Relaxed crystal structures

ThPdSi (P63mc), relaxed in r2SCAN:
{"group": "P6_3mc", "cell": {"a": 4.307, "c": 7.94}, "sites": [["Th", "2a", 0, 0, 0], ["Pd", "2b", "1/3", "2/3", 0.2356], ["Si", "2b", "1/3", "2/3", 0.7629]]}

ThPdSi (I41md), relaxed in r2SCAN:
{"group": "I4_1md", "cell": {"a": 4.155, "c": 14.863}, "sites": [["Th", "4a", 0, 0, 0], ["Pd", "4a", 0, 0, 0.4154], ["Si", "4a", 0, 0, 0.581]]}

ThPdSi (P63mc), relaxed in PBEsol:
{"group": "P6_3mc", "cell": {"a": 4.282, "c": 7.784}, "sites": [["Th", "2a", 0, 0, 0], ["Pd", "2b", "1/3", "2/3", 0.2322], ["Si", "2b", "1/3", "2/3", 0.7641]]}
